Relaxed crystal structures

BaBi2 (I4/mmm), relaxed in r2SCAN+rVV10:
{"group": "I4/mmm", "cell": {"a": 4.682, "c": 11.25}, "sites": [["Ba", "2a", 0, 0, 0], ["Bi", "4d", 0, 0.5, 0.25]]}

NaBi3 (P4/mmm), relaxed in r2SCAN+rVV10:
{"group": "P4/mmm", "cell": {"a": 3.315, "c": 11.261}, "sites": [["Na", "1c", 0.5, 0.5, 0], ["Bi", "2g", 0, 0, 0.2159], ["Bi", "1b", 0, 0, 0.5]]}

NaBi3 (Pmmm), relaxed in r2SCAN+rVV10:
{"group": "Pmmm", "cell": {"a": 3.335, "b": 5.292, "c": 7.079}, "sites": [["Na", "1a", 0, 0, 0], ["Bi", "1d", 0.5, 0, 0.5], ["Bi", "2t", 0.5, 0.5, 0.2229]]}

NaBi3 (Pmmm), relaxed in r2SCAN:
{"group": "Pmmm", "cell": {"a": 3.358, "b": 5.189, "c": 7.296}, "sites": [["Na", "1a", 0, 0, 0], ["Bi", "1d", 0.5, 0, 0.5], ["Bi", "2t", 0.5, 0.5, 0.2185]]}

NaBi3 (Cmmm), relaxed in r2SCAN+rVV10:
{"group": "Cmmm", "cell": {"a": 6.767, "b": 14.573, "c": 5.189}, "sites": [["Na", "4i", 0, 0.2345, 0], ["Bi", "4g", 0.229, 0, 0], ["Bi", "8q", 0.2715, 0.1405, 0.5]]}

NaTlBi4 (Pmmm), relaxed in r2SCAN+rVV10:
{"group": "Pmmm", "cell": {"a": 3.352, "b": 5.565, "c": 9.974}, "sites": [["Na", "1a", 0, 0, 0], ["Tl", "1g", 0, 0.5, 0.5], ["Bi", "2s", 0.5, 0, 0.3232], ["Bi", "2t", 0.5, 0.5, 0.1596]]}

LiBi3 (Pmmm), relaxed in r2SCAN:
{"group": "Pmmm", "cell": {"a": 3.297, "b": 4.39, "c": 8.124}, "sites": [["Li", "1a", 0, 0, 0], ["Bi", "1d", 0.5, 0, 0.5], ["Bi", "2t", 0.5, 0.5, 0.2059]]}

Na3BaNiBi5 (P4/nmm), relaxed in r2SCAN+rVV10:
{"group": "P4/nmm", "origin": 2, "cell": {"a": 4.719, "c": 25.65}, "sites": [["Ni", "2a", 0.75, 0.25, 0], ["Bi", "2c", 0.25, 0.25, 0.0452], ["Ba", "2c", 0.25, 0.25, 0.8946], ["Bi", "4f", 0.75, 0.25, 0.2148], ["Bi", "4f", 0.75, 0.25, 0.405], ["Na", "2c", 0.25, 0.25, 0.3095], ["Na", "2c", 0.25, 0.25, 0.691], ["Na", "2c", 0.25, 0.25, 0.5]]}

Na3BaNiBi5 (P21/m), no spin, relaxed in r2SCAN+rVV10:
{"group": "P2_1/m", "cell": {"a": 4.779, "b": 4.665, "c": 25.688, "beta": 91.19}, "sites": [["Ni", "2e", 0.6694, 0.25, 0.9988], ["Bi", "2e", 0.1899, 0.25, 0.0429], ["Ba", "2e", 0.2689, 0.25, 0.8957], ["Bi", "2e", 0.6873, 0.25, 0.2154], ["Bi", "2e", 0.7511, 0.25, 0.7867], ["Bi", "2e", 0.7368, 0.25, 0.4053], ["Bi", "2e", 0.7603, 0.25, 0.5947], ["Na", "2e", 0.2225, 0.25, 0.3104], ["Na", "2e", 0.2693, 0.25, 0.6898], ["Na", "2e", 0.2493, 0.25, 0.5]]}

Na3SrNiBi5 (P21/m), relaxed in r2SCAN+rVV10:
{"group": "P2_1/m", "cell": {"a": 4.748, "b": 4.645, "c": 24.858, "beta": 90.74}, "sites": [["Ni", "2e", 0.6792, 0.25, 0.9992], ["Bi", "2e", 0.1989, 0.25, 0.0468], ["Sr", "2e", 0.2641, 0.25, 0.9007], ["Bi", "2e", 0.7171, 0.25, 0.2054], ["Bi", "2e", 0.7571, 0.25, 0.7952], ["Bi", "2e", 0.7423, 0.25, 0.4019], ["Bi", "2e", 0.756, 0.25, 0.5981], ["Na", "2e", 0.2346, 0.25, 0.3033], ["Na", "2e", 0.2623, 0.25, 0.6971], ["Na", "2e", 0.2494, 0.25, 0.5]]}

Li3SrNiBi5 (P21/m), relaxed in r2SCAN+rVV10:
{"group": "P2_1/m", "cell": {"a": 4.716, "b": 4.544, "c": 23.417, "beta": 90.76}, "sites": [["Ni", "2e", 0.6731, 0.25, 0.9996], ["Bi", "2e", 0.1922, 0.25, 0.0505], ["Sr", "2e", 0.2709, 0.25, 0.8934], ["Bi", "2e", 0.7294, 0.25, 0.222], ["Bi", "2e", 0.7685, 0.25, 0.7793], ["Bi", "2e", 0.7427, 0.25, 0.4069], ["Bi", "2e", 0.7568, 0.25, 0.5932], ["Li", "2e", 0.2355, 0.25, 0.3115], ["Li", "2e", 0.2658, 0.25, 0.6884], ["Li", "2e", 0.2498, 0.25, 0.4999]]}

Li3SrNiBi5 (P4/nmm), relaxed in r2SCAN+rVV10:
{"group": "P4/nmm", "origin": 2, "cell": {"a": 4.794, "c": 22.561}, "sites": [["Bi", "2a", 0.75, 0.25, 0], ["Ni", "2c", 0.25, 0.25, 0.0452], ["Sr", "2c", 0.25, 0.25, 0.8868], ["Bi", "4f", 0.75, 0.25, 0.2253], ["Bi", "4f", 0.75, 0.25, 0.4084], ["Li", "2c", 0.25, 0.25, 0.3148], ["Li", "2c", 0.25, 0.25, 0.6866], ["Li", "2c", 0.25, 0.25, 0.5]]}

Li3SrNiBi5 (C2/m), relaxed in r2SCAN+rVV10:
{"group": "I2/m", "cell": {"a": 4.692, "b": 4.561, "c": 46.909, "beta": 90.8}, "sites": [["Ni", "4i", 0.4257, 0, 0.2497], ["Bi", "4i", 0.9447, 0, 0.2754], ["Sr", "4i", 0.019, 0, 0.197], ["Bi", "4i", 0.48, 0, 0.361], ["Bi", "4i", 0.516, 0, 0.1396], ["Bi", "4i", 0.4935, 0, 0.4536], ["Bi", "4i", 0.5062, 0, 0.0464], ["Li", "4i", 0.9867, 0, 0.4063], ["Li", "4i", 0.0126, 0, 0.0936], ["Li", "2a", 0, 0, 0], ["Li", "2c", 0.5, 0.5, 0]]}
